Relaxed point defects in GeAl2Ni3 (P-3m1)

Each is one defect in a periodic cell, named by the atoms that it adds and removes. Nearby atoms may have rearranged, and its site needn't be the most stable one. Unless it was free, the lattice is the bulk crystal's, which may come from another functional.

One interstitial C atom (Al18CGe9Ni27), relaxed in r2SCAN with the lattice free:
55
Lattice="-6.0469 -3.4972 4.9461 6.0469 -3.4973 4.946 12.094 7.2453 5.1227" pbc="T T T"
Al 2.017 -1.142 1.736
Ni -0.057 -0.013 2.428
Al 2.017 1.013 3.166
Ni 2.017 -1.223 4.204
Ni 8.064 2.432 4.249
Ni 10.043 6.015 4.319
Ge -0.018 0.013 4.963
Ge 4.052 0.013 4.963
Ge 8.064 0.097 5.049
Ge 6.035 3.623 5.016
Ge 2.017 -3.545 5.05
Ni -4.03 -2.322 5.705
Ni 0.018 -2.313 5.785
Ni 4.017 -2.313 5.785
Ni 2.017 1.218 5.768
Ni 6.002 1.282 5.838
Ni 8.064 4.744 5.824
Ni 11.977 4.953 5.89
Al 0.078 -4.664 6.646
Al 3.956 -4.664 6.646
Al -1.997 -1.115 6.66
Al 2.017 -1.082 6.71
Al 6.031 -1.115 6.66
Al 8.064 2.433 6.76
Al 12.104 2.533 6.79
Ni -1.956 -3.51 7.374
Ni 4.052 0.139 7.443
Ni 8.064 0.019 7.497
Ni 6.078 3.692 7.511
Ni 10.05 3.692 7.511
Ni 2.017 -3.393 7.567
Ni 14.111 3.702 7.773
Al -0.021 -2.229 8.268
Al 4.055 -2.229 8.268
Al 2.017 1.289 8.274
Al 6.045 1.347 8.321
Al 10.083 1.347 8.321
Al 12.053 4.898 8.386
Ni 0.04 -4.597 9.113
Ni 3.994 -4.597 9.113
Ni 6.077 -1.047 9.192
Ni 10.051 -1.047 9.192
C 8.064 -0.93 9.231
Ni 12.132 2.517 9.265
Ni 8.064 2.645 9.251
Ge 4.046 0.125 9.962
Ge 10.11 3.776 10.024
Ge 8.064 0.547 10.362
Ni 4.08 -2.216 10.785
Ni 10.198 1.456 10.836
Al 10.071 -0.964 11.736
Ni 6.029 -3.359 12.389
Al 10.122 1.4 13.332
Al 14.111 1.424 13.277
Ge 12.065 0.279 14.97
